Relaxed point defects in V3N2 (R-3c)

Each is one defect in a periodic cell, named by the atoms that it adds and removes. Nearby atoms may have rearranged, and its site needn't be the most stable one. Unless it was free, the lattice is the bulk crystal's, which may come from another functional.

One interstitial Be atom (BeN32V48), relaxed in r2SCAN with the lattice free:
81
Lattice="4.8897 8.4692 0 0 -16.9384 0.0001 0 -28.2308 -9.462" pbc="T T T"
N 0.021 -42.348 -9.352
N 2.522 -38.129 -9.355
N 0.006 -33.821 -9.355
N 2.423 -29.686 -9.355
Be 0.021 -36.702 -9.109
V 3.279 -33.902 -8.263
V 0.822 -32.397 -8.257
V 3.329 -31.082 -8.266
V 0.781 -29.691 -8.257
V 0.856 -26.81 -8.263
V 3.233 -25.438 -8.266
V 0.816 -23.985 -8.263
V 3.348 -22.61 -8.257
V 3.279 -19.708 -8.266
V 0.955 -38.34 -8.249
V 0.972 -35.073 -8.249
V 3.024 -28.223 -8.249
N 0.021 -36.702 -7.385
N 2.467 -32.463 -7.187
N 0.016 -28.233 -7.187
N 2.468 -24.002 -7.187
N 2.433 -26.799 -6.959
N 0.018 -22.625 -6.959
N 2.5 -18.335 -6.959
N 0.021 -31.056 -6.945
V 4.144 -26.852 -5.975
V 1.599 -19.79 -5.975
V 4.098 -12.647 -5.975
V 1.685 -31.102 -5.897
V 1.585 -28.215 -5.879
V 1.665 -25.368 -5.892
V 4.038 -24.004 -5.897
V 1.668 -22.652 -5.879
V 4.119 -21.122 -5.897
V 4.124 -18.385 -5.892
V 1.698 -16.892 -5.879
V 4.052 -15.537 -5.892
N 2.454 -21.17 -4.856
N 0.022 -16.952 -4.856
N 2.475 -12.698 -4.856
N 0.021 -25.409 -4.827
N 0.021 -19.763 -4.676
N 0.01 -28.229 -4.586
N 2.467 -24.009 -4.586
N 2.474 -15.522 -4.586
V 0.878 -21.162 -3.566
V 0.803 -18.322 -3.566
V 3.271 -11.337 -3.566
V 0.806 -24.047 -3.533
V 3.239 -19.813 -3.547
V 3.338 -16.941 -3.533
V 0.808 -15.572 -3.547
V 3.258 -14.057 -3.547
V 0.887 -12.708 -3.547
V 0.808 -9.832 -3.533
V 3.344 -8.482 -3.547
V 3.257 -5.602 -3.547
N 0.023 -22.578 -2.492
N 2.457 -18.354 -2.492
N 0.021 -14.117 -2.487
N 2.471 -9.889 -2.492
N 0.015 -16.942 -2.251
N 2.469 -12.71 -2.251
N 2.467 -4.231 -2.251
N 0.021 -8.471 -2.239
V 1.664 -16.995 -1.2
V 1.593 -14.123 -1.186
V 4.126 -12.736 -1.189
V 1.691 -11.255 -1.2
V 4.053 -9.894 -1.189
V 4.119 -7.007 -1.186
V 1.596 -5.632 -1.2
V 4.129 -4.283 -1.186
V 1.662 -2.783 -1.189
V 1.691 -8.51 -1.144
V 4.041 -1.428 -1.144
V 4.109 1.464 -1.144
N 0.047 -11.327 -0.116
N 2.481 -7.02 -0.116
N 0.021 -2.825 -0.111
N 2.424 1.404 -0.116
